Relaxed crystal structures

Ti2N (I41/amd), relaxed in PBEsol:
{"group": "I4_1/amd", "origin": 1, "cell": {"a": 4.105, "c": 8.782}, "sites": [["Ti", "8e", 0, 0, 0.2311], ["N", "4a", 0, 0, 0]]}

TiH2 (I4/mmm), relaxed in PBEsol:
{"group": "I4/mmm", "cell": {"a": 3.179, "c": 4.129}, "sites": [["Ti", "2a", 0, 0, 0], ["H", "4d", 0, 0.5, 0.25]]}

Ti2NH (P-421m), relaxed in r2SCAN:
{"group": "P-42_1m", "cell": {"a": 4.946, "c": 3.085}, "sites": [["Ti", "4e", 0.2953, 0.7953, 0.2459], ["N", "2c", 0, 0.5, 0.2573], ["H", "2a", 0, 0, 0]]}

Ti2NH3 (P-3m1), relaxed in r2SCAN:
{"group": "P-3m1", "cell": {"a": 3.038, "c": 5.118}, "sites": [["Ti", "2d", "1/3", "2/3", 0.2353], ["N", "1a", 0, 0, 0], ["H", "2d", "1/3", "2/3", 0.6303], ["H", "1b", 0, 0, 0.5]]}

Ti3N2 (Immm), relaxed in PBEsol:
{"group": "Immm", "cell": {"a": 2.999, "b": 9.009, "c": 4.116}, "sites": [["Ti", "2c", 0.5, 0.5, 0], ["Ti", "4h", 0, 0.3166, 0.5], ["N", "4g", 0, 0.3371, 0]]}

Ti3N2H (Immm), relaxed in r2SCAN:
{"group": "Immm", "cell": {"a": 2.969, "b": 8.97, "c": 4.234}, "sites": [["Ti", "2c", 0.5, 0.5, 0], ["Ti", "4h", 0, 0.3227, 0.5], ["N", "4g", 0, 0.3345, 0], ["H", "2a", 0, 0, 0]]}

Ti2NH (P21/m), relaxed in PBEsol:
{"group": "P2_1/m", "cell": {"a": 5.18, "b": 2.989, "c": 4.876, "beta": 88.97}, "sites": [["Ti", "2e", 0.0831, 0.25, 0.2355], ["Ti", "2e", 0.4252, 0.25, 0.7622], ["N", "2e", 0.75, 0.25, 0.0054], ["H", "2e", 0.0945, 0.25, 0.6094]]}
